Relaxed structures from a DFT study of a free-standing (010) film of 6 cation layers cut from monoclinic (P21/c) Hf0.5Zr0.5O2; Hf and Zr in alternate planes, with 1 × (O replaced by NH) on each face per 27 Å² cell

They can include metastable forms, forms that only their symmetry keeps from distorting, and reference structures, such as a clean host or a free molecule. Many lattices were held, and may come from another functional. Learned potentials proposed many of the starting structures, and made any amorphous part.

A film (2 H, 6 Hf, 2 N, 22 O and 6 Zr atoms), relaxed in r2SCAN+rVV10:
38
Lattice="5.1073 0 0 0.8419 5.2008 0 0 0 31.1" pbc="T T F"
H 2.582 0.015 7.012
N 2.571 0.016 8.03
O 5.506 2.601 8.158
Zr 1.482 1.327 9.196
Hf 4.463 3.897 9.25
O 0.004 0.006 10.013
O 2.961 2.623 10.056
O 3.435 5.183 10.708
O 5.512 2.717 10.815
Zr 4.027 1.265 11.597
Hf 1.881 3.963 11.61
O 0.618 0.601 12.507
O 3.19 2.774 12.757
O 3.154 0.24 13.239
O 0.851 3.392 13.311
Zr 1.698 1.589 14.04
Hf 4.329 3.821 14.473
O 5.041 1.844 15.076
O 2.718 2.814 15.487
O 2.295 0.188 15.624
O 5.482 4.426 16.002
Zr 3.906 1.222 16.629
Hf 2.12 4.18 17.058
O 0.463 0.797 17.75
O 3.521 2.811 17.909
O 2.769 0.129 18.34
O 0.993 3.238 18.563
Zr 1.466 1.391 19.455
Hf 4.434 3.878 19.528
O 5.095 0.124 20.272
O 2.99 2.636 20.411
O 2.551 0.018 21.044
O 5.512 2.669 21.08
Hf 1.9 3.955 21.84
Zr 4.038 1.323 21.912
O 0.007 0.026 22.939
N 2.94 2.67 23.071
H 2.925 2.682 24.088
